Relaxed crystal structures

Na7CuF9 (P1), relaxed in r2SCAN:
{"group": "P1", "cell": {"a": 8.482, "b": 8.56, "c": 3.292, "alpha": 76.52, "beta": 79.9, "gamma": 70.92}, "sites": [["Cu", "1a", 0, 0, 0], ["Na", "1a", 0.6291, 0.0101, 0.7503], ["Na", "1a", -0.0008, 0.3307, 0.3527], ["Na", "1a", 0.3294, 0.319, 0.6998], ["Na", "1a", 0.6559, 0.345, 0.0291], ["Na", "1a", 0.0082, 0.6589, 0.6546], ["Na", "1a", 0.343, 0.6842, 0.9535], ["Na", "1a", 0.6771, 0.6591, 0.3214], ["F", "1a", 0.1187, 0.1589, 0.8968], ["F", "1a", 0.8664, 0.8473, 0.1178], ["F", "1a", 0.1444, 0.8487, 0.403], ["F", "1a", 0.8396, 0.1503, 0.6168], ["F", "1a", 0.5007, 0.1794, 0.2063], ["F", "1a", 0.1671, 0.4987, 0.1699], ["F", "1a", 0.4969, 0.5, 0.5043], ["F", "1a", 0.8422, 0.4923, 0.8382], ["F", "1a", 0.5436, 0.7997, 0.7949]]}

Li7CuF9 (P1), relaxed in r2SCAN:
{"group": "P1", "cell": {"a": 7.448, "b": 7.692, "c": 2.894, "alpha": 75.78, "beta": 79.84, "gamma": 72.42}, "sites": [["Cu", "1a", 0, 0, 0], ["Li", "1a", 0.5787, 0.0173, 0.7956], ["Li", "1a", -0.0141, 0.3473, 0.3569], ["Li", "1a", 0.3199, 0.3299, 0.7057], ["Li", "1a", 0.6426, 0.3466, 0.0412], ["Li", "1a", 0.0032, 0.6508, 0.6579], ["Li", "1a", 0.3462, 0.6698, 0.9724], ["Li", "1a", 0.6604, 0.6677, 0.3375], ["F", "1a", 0.1249, 0.1871, 0.8938], ["F", "1a", 0.8543, 0.8256, 0.1156], ["F", "1a", 0.1676, 0.8211, 0.4305], ["F", "1a", 0.8146, 0.172, 0.5946], ["F", "1a", 0.4849, 0.1804, 0.2288], ["F", "1a", 0.1604, 0.4998, 0.172], ["F", "1a", 0.4935, 0.4966, 0.5163], ["F", "1a", 0.8295, 0.4968, 0.8449], ["F", "1a", 0.5281, 0.8021, 0.8089]]}

Li7CuF9 (Cm), relaxed in r2SCAN:
{"group": "Cm", "cell": {"a": 14.716, "b": 2.872, "c": 8.68, "beta": 124.28}, "sites": [["Cu", "2a", 0, 0, 0], ["Li", "2a", 0.2883, 0, -0.0135], ["Li", "2a", 0.1717, 0.5, 0.348], ["Li", "2a", 0.3185, 0, 0.3136], ["Li", "2a", 0.4898, 0.5, 0.3417], ["Li", "2a", 0.3124, 0, 0.6569], ["Li", "2a", 0.4906, 0.5, 0.6473], ["Li", "2a", 0.6519, 0, 0.6659], ["F", "2a", 0.1667, 0, 0.1998], ["F", "2a", 0.8167, 0, 0.8247], ["F", "2a", -0.017, 0.5, 0.8338], ["F", "2a", -0.0048, 0.5, 0.1526], ["F", "2a", 0.3341, 0.5, 0.1704], ["F", "2a", 0.3298, 0.5, 0.514], ["F", "2a", 0.4848, 0, 0.4861], ["F", "2a", 0.6522, 0.5, 0.491], ["F", "2a", 0.6424, 0.5, 0.7952]]}

Li7CuF9 (P1), relaxed in r2SCAN:
{"group": "P1", "cell": {"a": 7.603, "b": 7.686, "c": 2.906, "alpha": 76.84, "beta": 81.78, "gamma": 108.68}, "sites": [["Cu", "1a", 0, 0, 0], ["Li", "1a", 0.6317, 0.7589, 0.8447], ["Li", "1a", -0.0307, 0.3342, 0.3579], ["Li", "1a", -0.0153, 0.6403, 0.6705], ["Li", "1a", 0.3303, 0.8791, 0.8847], ["Li", "1a", 0.6306, 0.1024, 0.1405], ["Li", "1a", 0.3151, 0.5257, 0.5963], ["Li", "1a", 0.5956, 0.3942, 0.5469], ["F", "1a", 0.1181, 0.2674, 0.8441], ["F", "1a", 0.8356, 0.7329, 0.2028], ["F", "1a", 0.1541, 0.9189, 0.4056], ["F", "1a", 0.8143, 0.0436, 0.6409], ["F", "1a", 0.4975, 0.1336, 0.672], ["F", "1a", 0.4856, 0.8132, 0.3683], ["F", "1a", 0.81, 0.3799, 0.8932], ["F", "1a", 0.1464, 0.5973, 0.1267], ["F", "1a", 0.4872, 0.497, 0.0351]]}

CsCuPdF5 (Imma), relaxed in r2SCAN:
{"group": "Imma", "cell": {"a": 6.708, "b": 7.312, "c": 10.813}, "sites": [["Cu", "4a", 0, 0, 0], ["Pd", "4c", 0.25, 0.25, 0.25], ["Cs", "4e", 0, 0.25, 0.6045], ["F", "4e", 0, 0.25, 0.944], ["F", "16j", 0.2269, 0.0593, 0.1219]]}

Li7CuF9 (C2), relaxed in r2SCAN:
{"group": "C2", "cell": {"a": 4.997, "b": 8.484, "c": 7.044, "beta": 92.45}, "sites": [["Li", "2a", 0, 0, 0], ["Li", "4c", 0.1633, 0.843, 0.6623], ["Li", "4c", 0.1754, 0.5112, 0.6617], ["Li", "4c", 0.1832, 0.1796, 0.6662], ["Cu", "2a", 0, 0.3407, 0], ["F", "2b", 0, 0.0142, 0.5], ["F", "2b", 0, 0.3448, 0.5], ["F", "2b", 0, 0.6753, 0.5], ["F", "4c", 0.1302, 0.1791, 0.1729], ["F", "4c", 0.1518, 0.8535, 0.1855], ["F", "4c", 0.1585, 0.4965, 0.1699]]}

Li7CuF9 (Fmm2), relaxed in r2SCAN:
{"group": "Fmm2", "cell": {"a": 3.991, "b": 12.582, "c": 11.893}, "sites": [["Cu", "4a", 0, 0, 0], ["Li", "4a", 0, 0, 0.3134], ["Li", "8c", 0, 0.3287, -0.0038], ["Li", "8c", 0, 0.3329, 0.318], ["Li", "8c", 0, 0.3313, 0.6617], ["F", "4a", 0, 0, 0.1554], ["F", "4a", 0, 0, 0.4867], ["F", "4a", 0, 0, 0.841], ["F", "8c", 0, 0.1712, -0.0094], ["F", "8c", 0, 0.1637, 0.3261], ["F", "8c", 0, 0.1759, 0.6583]]}
